Relaxed structures: amorphous Ge23Sb11Se42S24

A learned potential made each cell by melting and quenching, and DFT then relaxed it at 0 K.

A cell of the glass, with its volume free (Ge22S23Sb10Se40), relaxed in r2SCAN+rVV10:
95
Lattice="14.1097 0 0 0 14.1097 0 0 0 14.1097" pbc="T T T"
Ge 6.338 11.218 0.028
Se 4.83 0.899 0.086
S 7.693 5.72 0.182
Se 3.039 6.519 0.27
Sb 12.004 6.238 0.565
S 0.05 0.54 0.798
Se 2.26 11.532 0.839
Se 8.096 12.728 0.804
Sb 11.813 13.91 0.969
Ge 6.755 0.419 1.335
Se 13.81 7.977 1.364
S 8.267 2.049 1.637
Se 5.003 11.065 2.02
Ge 1.577 6.709 2.109
Ge 7.582 8.883 2.152
Se 5.069 4.032 2.43
Se 11.405 4.62 2.563
Sb 7.492 5.138 2.576
Se 9.884 8.781 2.594
S 6.219 7.225 2.764
Se 12.712 11.314 2.75
Se 1.243 4.565 3.016
Se 11.641 0.962 3.343
S 6.741 10.604 3.294
Sb 1.229 11.162 3.274
Se 5.377 0.218 3.44
S 2.548 7.956 3.716
Ge 13.241 4.987 3.972
Ge 12.778 13.203 4.199
Ge 5.363 2.642 4.262
Se 1.02 13.578 4.281
Se 12.932 7.234 4.738
Se 8.829 12.914 4.856
S 7.438 2.427 5.143
Sb 9.954 8.593 5.221
S 3.876 11.15 5.154
Ge 7.008 0.194 5.302
Se 9.368 6.055 5.361
Ge 1.033 7.738 5.4
S 13.148 3.562 5.659
Se 5.487 5.748 5.829
Se 3.743 2.769 5.959
Se 7.569 9.133 6.124
Sb 3.628 13.403 6.176
S 0.763 9.769 6.305
Se 12.16 12.506 6.396
Ge 7.461 6.827 6.548
S 10.571 1.798 6.575
Ge 10.141 13.705 6.708
Se 1.661 6.115 6.967
Ge 2.89 10.26 6.983
S 5.974 13.632 7.115
Ge 13.729 4.927 7.349
Sb 5.527 3.898 7.65
S 3.956 8.614 7.854
Se 9.317 2.886 8.028
Se 11.897 6.187 8.172
Se 2.694 12.249 8.312
S 9.136 13.197 8.645
Se 7.803 6.053 8.775
Se 11.085 9.879 8.859
Se 0.044 3.471 9.137
Se 3.673 4.973 9.126
S 7.109 9.944 9.44
Ge 10.706 12.061 9.74
S 12.483 13.427 9.853
Se 0.498 10.168 9.956
Se 10.371 2.883 10.095
Ge 7.288 7.9 10.232
Sb 4.749 9.853 10.232
Sb 12.213 4.777 10.318
Se 4.614 1.313 10.371
Ge 3.972 3.549 10.944
Se 1.187 6.788 11.001
Ge 13.948 12.193 10.982
Ge 10.631 9.311 11.122
S 5.357 7.689 11.302
Se 9.233 7.478 11.561
Se 1.688 13.519 11.62
Se 9.862 11.443 11.865
S 8.005 1.093 12.069
S 5.76 4.041 12.223
Ge 5.927 1.813 12.279
Se 2.076 3.249 12.316
Sb 0.534 9 12.285
Se 5.152 11.777 12.268
S 12.225 8.361 12.375
Ge 1.42 5.45 12.931
S 13.159 11.702 13.053
Se 11.351 1.771 13.398
Se 9.388 4.61 13.436
Ge 9.082 2.25 13.654
S 13.645 4.605 13.802
Ge 0.814 12.93 13.758
S 7.459 9.29 14.059

A cell of the glass, with its volume free (Ge23S24Sb12Se42), relaxed in r2SCAN+rVV10:
101
Lattice="14.3097 0 0 0 14.3097 0 0 0 14.3097" pbc="T T T"
S 10.833 3.3 0.136
S 9.068 6.379 0.329
Ge 2.919 8.987 0.637
Ge 0.784 11.741 0.624
Ge 5.81 2.213 0.657
Se 5.139 8.175 0.734
S 13.25 10.463 0.673
Se 5.913 14.189 0.827
Se 9.198 11.867 0.966
S 7.605 3.439 1.089
Se 8.61 9.595 1.094
Ge 10.661 5.16 1.381
Sb 3.117 5.563 1.438
Ge 2.356 2.091 1.509
Se 12.409 6.66 1.557
S 2.617 11.01 1.632
Se 1.455 7.524 1.772
Se 0.047 13.74 1.764
S 1.21 3.953 1.903
Se 9.96 0.725 2.156
S 4.368 2.628 2.33
S 1.848 0.253 2.72
Ge 8.675 2.615 2.899
Se 10.072 4.403 3.549
Se 5.042 9.458 3.629
Se 4.343 5.617 3.722
Se 11.891 12.41 4.046
Ge 10.115 13.926 4.228
Se 13.603 2.717 4.306
Sb 12.883 8.22 4.35
Se 7.135 1.896 4.533
Se 10.312 8.853 4.517
S 8.216 12.733 4.46
S 4.904 13.31 4.629
Ge 3.923 7.682 4.754
Se 1.602 8.173 5.233
S 7.186 5.702 5.265
Ge 4.718 11.165 5.271
Ge 11.214 10.734 5.641
S 10.352 1.081 5.906
Ge 13.834 4.364 6.035
Se 12.456 6.256 6.014
Ge 12.553 1.5 6.051
Ge 6.928 3.686 6.11
Se 2.517 11.26 6.167
Sb 3.091 13.755 6.209
Se 13.289 9.951 6.372
Se 1.85 4.563 6.526
Ge 8.041 12.343 6.631
S 13.819 14.044 6.594
Se 4.789 2.999 6.942
Sb 9.132 6.016 6.891
Se 4.498 7.284 7.028
Se 6.332 10.719 6.954
Ge 2.156 6.906 7.163
Se 10.071 11.531 7.55
Se 12.682 3.145 7.772
S 7.752 14.258 7.833
Se 8.443 3.675 7.907
Se 7.73 7.684 8.313
S 4.318 13.883 8.534
Sb 14.255 0.427 8.922
S 1.191 7.285 9.11
S 0.855 12.409 9.086
Se 11.741 0.101 9.362
Ge 6.418 13.441 9.395
Sb 5.326 3.414 9.477
Se 10.906 6.022 9.576
S 4.131 5.563 9.726
S 3.61 10.561 9.748
Sb 1.74 4.86 9.793
Se 7.33 11.387 10.104
Ge 8.812 6.896 10.234
Sb 11.603 9.036 10.181
S 3.136 2.259 10.266
Sb 2.865 12.787 10.399
Ge 5.372 10.447 11.107
Se 9.399 2.331 11.154
S 6.042 8.359 11.194
Se 6.195 0.531 11.297
Ge 11.552 1.458 11.288
Se 13.191 3.197 11.437
S 7.752 5.352 11.376
Se 11.797 11.465 11.404
Se 9.385 8.831 11.562
Ge 10.049 4.608 11.878
Se 13.426 8.234 11.888
Ge 3.048 3.05 12.375
S 1.792 4.884 12.4
Se 2.585 8.855 12.609
Sb 4.534 7.105 12.676
Ge 13.404 10.457 12.707
S 0.939 11.792 12.695
Se 5.291 3.537 13.047
Se 4.916 11.578 13.127
Se 8.889 12.528 13.06
Ge 6.623 13.253 13.053
Se 12.197 0.257 13.257
Se 2.169 1.223 13.596
Sb 13.162 2.549 13.991
Sb 10.587 8.275 14.307

A cell of the glass, with its volume free (Ge23S24Sb10Se42), relaxed in r2SCAN+rVV10:
99
Lattice="14.3182 0 0 0 14.3182 0 0 0 14.3182" pbc="T T T"
Sb 8.309 7.533 0.039
Ge 12.64 10.456 0.1
Se 12.222 4.584 0.334
S 13.881 12.293 0.587
Se 8.036 10.088 0.671
Se 2.025 6.789 1.115
S 3.107 11.198 1.064
S 10.427 12.824 1.147
Ge 11.153 6.542 1.178
S 6.223 13.173 1.354
Se 9.6 2.42 1.607
Ge 5.436 0.923 1.713
Se 13.541 1.347 1.744
S 5.308 8.599 1.949
S 11.624 9.82 2.046
Ge 11.846 2.992 2.054
S 9.122 6.441 2.107
Ge 4.315 12.54 2.342
Sb 1.134 10.649 2.475
Sb 12.675 13.263 2.535
Se 3.281 0.35 2.582
Se 12.594 7.902 2.557
Ge 3.486 7.628 2.799
Se 8.315 10.144 2.977
Se 6.41 2.235 3.432
Ge 8.663 1.503 3.56
S 4.398 5.7 3.594
Ge 6.057 9.831 3.63
Se 0.84 12.744 3.897
S 8.819 13.615 3.884
Se 12.163 4.075 4.136
S 4.842 11.597 4.299
Se 2.269 8.823 4.351
Se 1.507 4.037 4.809
Sb 13.803 2.259 5.013
Ge 5.565 6.494 5.271
S 9.407 2.196 5.551
Se 6.204 8.69 5.715
Se 7.357 5.08 5.793
Se 12.859 10.087 5.885
S 9.152 10.849 6.162
Sb 8.977 14.159 6.266
S 4.617 2.607 6.676
Ge 2.854 3.996 6.709
Se 11.538 13.711 6.685
Se 1.636 0.577 6.835
Se 11.251 7.372 6.78
Se 2.39 11.194 6.917
Ge 11.187 11.409 6.971
Se 3.809 6.287 7.067
Se 12.857 2.737 7.395
Ge 6.228 3.916 7.512
Se 10.395 5.274 7.541
Ge 0.231 10.402 7.552
Sb 13.296 6.46 8.059
Ge 8.717 10.355 8.336
Ge 1.739 12.996 8.285
Ge 0.546 2.036 8.378
Se 0.86 8.288 8.366
S 8.01 8.263 8.43
Se 7.845 2.681 8.709
Se 1.815 3.998 8.813
Se 5.108 5.563 8.901
Se 7.252 12.077 9.022
S 10.816 10.714 9.076
Se 13.976 12.159 9.09
S 4.729 9.466 9.559
S 3.379 13.376 9.754
Ge 10.774 5.343 9.926
S 12.217 6.998 10.252
Se 0.264 1.087 10.515
Sb 6.59 8.044 10.46
Se 12.038 3.508 10.725
Sb 10.399 1.453 10.797
S 4.035 2.32 10.99
Ge 2.541 0.646 11.094
Sb 7.305 3.75 11.055
Se 8.801 5.882 11.136
Ge 7.329 11.679 11.374
Ge 4.023 10.143 11.541
Se 1.637 6.744 11.611
Sb 0.251 8.986 11.617
S 1.935 10.814 11.688
Se 8.329 9.588 11.75
S 8.863 2.497 12.4
Se 11.489 10.935 12.408
Se 5.229 12.017 12.397
Se 8.441 13.497 12.386
Se 11.861 0.588 12.73
Ge 4.057 2.908 13.178
Se 4.768 8.617 13.209
Se 4.864 5.146 13.283
Ge 10.601 12.962 13.303
Se 2.296 0.076 13.403
Ge 3.191 6.85 13.365
S 10.682 7.64 13.622
S 5.803 1.777 13.966
Se 1.926 2.329 14.005
S 14.12 8.836 14.038

A cell of the glass, with its volume free (Ge23S24Sb12Se42), relaxed in r2SCAN+rVV10:
101
Lattice="14.452 0 0 0 14.452 0 0 0 14.452" pbc="T T T"
S 6.025 5.581 0.112
Se 0.052 8.708 0.123
Se 2.307 5.66 0.335
Se 4.487 8.855 0.273
S 0.929 14.232 0.366
Ge 11.217 6.932 0.588
Se 12.878 5.21 0.715
Se 3.466 2.604 0.752
Sb 5.235 0.741 1.203
Se 9.202 5.884 1.159
Ge 7.835 9.914 1.348
Ge 5.6 7.174 1.558
S 2.514 11.482 1.583
Sb 2.032 7.868 1.74
Se 9.935 10.59 1.7
S 6.425 11.683 1.712
Ge 2.061 1.056 1.84
Ge 4.516 10.58 1.943
S 12.938 11.746 1.875
Ge 13.569 9.614 2.015
Se 11.73 8.102 2.734
Ge 13.293 6.128 2.849
S 7.163 8.225 2.756
S 0.556 2.307 2.934
Se 3.682 14.342 3.111
Se 11.885 0.272 3.159
Se 4.203 6.285 3.247
S 0.85 6.51 3.532
Ge 13.563 11.785 4.025
Se 8.387 13.509 4.048
Se 5.556 2.822 4.075
Se 0.314 9.73 4.067
Se 4.038 10.176 4.231
Ge 13.83 0.971 4.299
Se 9.719 2.572 4.278
S 12.501 4.581 4.271
Se 0.609 13.45 4.843
Ge 10.192 0.306 4.891
S 7.726 5.449 4.89
Ge 7.651 3.198 5.139
Sb 5.198 7.988 5.052
S 11.716 11.485 5.234
Se 8.182 10.007 5.645
Se 1.926 4.176 5.713
Ge 13.981 4.153 5.881
Sb 6.982 12.293 5.887
Se 10.6 7.629 6.16
S 13.53 1.996 6.269
Ge 4.94 2.783 6.392
Se 2.951 7.918 6.569
Ge 8.752 6.2 6.701
Se 10.905 0.106 7.143
Se 3.12 1.398 7.094
Se 7.096 2.19 7.217
Ge 2.858 5.694 7.313
Sb 12.556 12.486 7.3
S 4.922 4.835 7.367
Se 14.075 9.013 7.522
S 4.172 13.973 7.49
S 13.604 5.353 7.728
Ge 11.537 6.204 7.813
Se 9.885 4.505 7.931
S 7.191 7.188 7.95
S 8.156 12.989 7.978
Sb 8.141 9.462 8.22
Se 5.697 10.348 8.824
Se 11.006 11.024 8.882
Se 1.637 11.856 8.896
Ge 12.52 9.24 9.293
Se 1.784 5.602 9.446
Sb 1.317 9.331 9.501
Ge 6.586 12.446 9.468
Se 4.883 14.102 9.629
S 11.423 7.317 9.748
Se 12.985 2.279 9.788
Se 9.002 1.589 9.89
Sb 6.351 3.967 10.562
Se 1.938 0.586 10.914
Se 5.56 6.487 10.888
Ge 1.202 12.806 10.994
Sb 9.835 13.833 10.999
S 13.843 9.572 11.06
Ge 3.437 5.486 11.191
Ge 14.112 1.034 11.451
Sb 13.064 4.216 11.519
Se 4.078 3.248 11.563
Se 7.582 12.574 11.618
Se 13.36 13.218 11.553
Ge 9.44 2.564 11.998
S 10.643 4.43 12.068
S 2.129 11.488 12.545
Se 1.77 6.412 12.633
Sb 9.864 9.905 12.564
S 7.46 3.378 12.753
S 11.081 7.82 12.996
Se 10.158 0.69 13.245
Se 13.938 2.514 13.283
Sb 8.068 6.375 13.371
Se 7.527 9.133 13.407
S 4.558 13.717 13.767
Ge 2.599 12.838 14.266

A cell of the glass, with its volume free (Ge23S24Sb10Se42), relaxed in r2SCAN+rVV10:
99
Lattice="14.4547 0 0 0 14.4547 0 0 0 14.4547" pbc="T T T"
S 4.203 3.186 0.368
Se 7.65 4.016 0.444
Se 12.264 9.961 0.878
Ge 7.181 12.112 0.926
Se 7.055 7.797 1.047
Se 10.789 2.387 1.171
Se 0.37 13.661 1.155
Ge 0.95 11.367 1.353
S 0.28 3.391 1.495
Se 0.318 7.173 1.458
Se 9.293 11.314 1.572
Se 6.644 0.961 1.736
Sb 2.873 13.947 1.95
S 3.014 11.529 2.206
Ge 12.628 3.479 2.26
S 6.043 13.412 2.424
Sb 8.513 6.321 2.619
Se 13.72 10.354 2.729
Se 11.978 5.696 2.862
Se 3.558 8.096 2.98
Ge 5.913 8.105 3.088
Ge 8.825 10.114 3.544
S 9.884 8.155 3.572
Se 6.5 10.217 4.047
S 6.634 6.32 4.216
Se 12.45 2.185 4.277
Se 2.588 4.991 4.715
Se 13.269 5.912 4.802
Se 0.973 13.811 4.768
S 10.071 11.252 5.026
S 4.208 1.031 5.067
S 6.918 2.94 5.227
Ge 3.173 7.21 5.157
Se 1.169 11.508 5.195
Ge 12.103 4.065 5.691
Se 9.859 4.925 5.696
S 1.547 8.458 6.114
Ge 2.419 0.556 6.286
S 1.014 2.335 6.259
S 12.265 12.977 6.416
Se 8.566 8.11 6.494
Ge 5.437 2.031 6.638
Ge 8.675 3.103 6.578
Sb 13.366 10.842 6.628
Se 9.771 1.015 6.855
Ge 2.277 4.049 6.889
Se 4.786 7.448 6.884
Ge 9.486 10.261 6.96
Se 4.008 11.174 7.435
S 7.885 11.741 7.605
Ge 3.126 8.955 7.662
S 12.563 3.392 7.766
Sb 14.038 14.095 7.813
Se 4.295 3.587 8.042
Se 6.112 0.256 8.07
Se 12.482 7.253 8.237
S 1.312 5.391 8.442
Se 2.618 0.003 8.542
S 8.274 7.559 8.604
Se 11.154 10.028 8.56
Ge 8.237 1.07 8.721
Ge 13.528 5.197 8.713
Se 7.888 3.452 8.801
S 14.413 11.788 8.802
Sb 10.254 6.108 9.143
Sb 6.66 10.431 9.249
Sb 2.543 11.73 9.52
Se 12.277 0.541 9.594
Se 2.312 8.989 9.822
Sb 10.514 12.718 9.904
Se 5.548 12.424 10.567
Se 8.909 0.212 10.771
Se 12.87 4.479 10.97
Se 8.672 10.615 11.129
Se 10.123 7.455 11.348
Se 2.215 2.944 11.507
S 0.863 13.783 11.707
Ge 13.135 14.227 11.695
Se 5.599 5.225 11.75
S 9.326 3.644 11.928
Se 6.11 1.598 12.087
S 11.76 12.5 12.06
Ge 11.987 6.356 12.177
S 13.729 7.795 12.304
Ge 7.014 11.812 12.349
Ge 7.154 3.663 12.593
Ge 3.696 4.188 12.86
S 13.11 1.489 13.071
Sb 1.17 1.224 13.318
Se 7.99 13.514 13.65
Se 2.773 6.078 13.906
S 1.134 10.253 13.873
Se 3.801 13.91 13.88
Ge 9.908 3.95 14.083
Se 5.843 10.641 14.056
Ge 5.217 1.289 14.243
Sb 0.347 5.25 14.159
S 11.375 5.686 14.269
Ge 14 8.725 14.332

A cell of the glass, with its volume free (Ge23S24Sb12Se42), relaxed in r2SCAN+rVV10:
101
Lattice="14.3701 0 0 0 14.3701 0 0 0 14.3701" pbc="T T T"
Se 13.476 12.942 0.034
Se 14.106 5.239 0.247
Sb 8.37 0.608 0.41
Se 2.258 10.278 0.421
Ge 1.878 5.936 0.909
Se 11.128 6.814 0.877
Sb 0.014 2.819 1.074
S 8.44 2.979 1.072
Se 11.809 2.71 1.414
S 8.111 9.117 1.391
S 5.359 11.599 1.474
Se 3.316 4.212 1.649
S 4.893 7.912 1.728
S 11.045 11.264 1.692
Sb 12.389 9.226 2.095
Ge 0.143 13.034 2.159
Ge 3.286 11.355 2.259
Se 2.434 13.621 2.268
S 9.575 0.142 2.542
Se 1.323 7.445 2.645
Ge 6.888 7.854 2.75
S 5.867 0.292 2.923
S 7.328 5.707 3.229
S 13.283 0.187 3.279
S 0.586 3.563 3.443
Ge 3.492 7.915 3.446
Se 14.222 11.211 3.725
Ge 10.201 11.073 3.762
Ge 7.826 13.866 3.751
Se 7.84 11.514 3.886
Se 10.718 8.881 4.291
Se 3.294 10.171 4.327
Sb 5.785 1.879 4.798
Se 11.566 2.699 4.877
Ge 13.167 13.022 4.929
Se 6.868 8.621 5.028
Sb 1.198 1.248 5.058
Ge 13.533 3.982 5.145
Se 3.918 6.244 5.09
Ge 6.29 6.318 5.145
S 13.046 6.134 5.278
Se 10.939 12.577 5.53
Se 3.983 12.844 5.519
Se 7.722 0.584 5.871
S 1.17 8.268 6.24
Se 3.803 0.709 6.312
S 0.001 13.912 6.552
Se 0.693 3.155 6.794
S 6.693 4.941 6.832
Sb 10.171 3.143 7.047
S 10.34 5.615 7.176
Sb 14.163 6.637 7.468
Sb 9.506 9.458 7.581
Se 7.645 11.323 7.591
Se 4.441 9.481 7.662
Ge 3.766 11.771 7.685
S 12.571 8.432 8.118
Ge 2.092 9.177 8.051
Ge 8.356 5.789 8.154
Se 1.524 11.452 8.411
Sb 11.635 0.118 8.464
Sb 3.496 5.597 8.744
Se 11.932 2.664 8.906
Se 7.87 7.907 8.995
Se 5.099 13.234 8.958
Se 9.211 0.222 9.404
Se 4.886 2.261 9.446
Se 10.707 10.896 9.427
Ge 8.773 12.276 9.446
S 8.375 4.105 9.637
S 1.583 0.779 9.935
Se 1.512 7.827 9.886
S 1.751 4.462 10.034
Sb 13.433 9.025 10.343
Ge 6.305 3.871 10.497
Se 12.78 13.355 10.535
Ge 2.786 2.586 10.604
Se 5.147 5.952 10.719
Se 4.922 9.545 10.719
Ge 5.531 11.843 10.826
Se 12.796 6.726 11.429
Ge 0.032 0.372 11.502
Se 7.747 12.072 11.579
Se 13.582 2.46 12.374
S 6.848 2.723 12.382
Se 10.447 4.188 12.447
Se 4.224 12.881 12.509
S 9.84 8.792 12.637
Se 2.889 2.527 12.954
Se 5.686 9.298 12.951
Se 1.022 13.204 13.043
S 10.26 0.429 13.202
Ge 11.885 7.976 13.189
S 2.856 6.645 13.416
Ge 11.444 2.286 13.499
Ge 8.339 3.998 13.469
Sb 4.303 4.662 13.597
Se 7.337 6.133 13.773
S 13.27 9.47 13.891
Ge 4.376 10.999 13.919
Ge 9.066 7.662 14.368
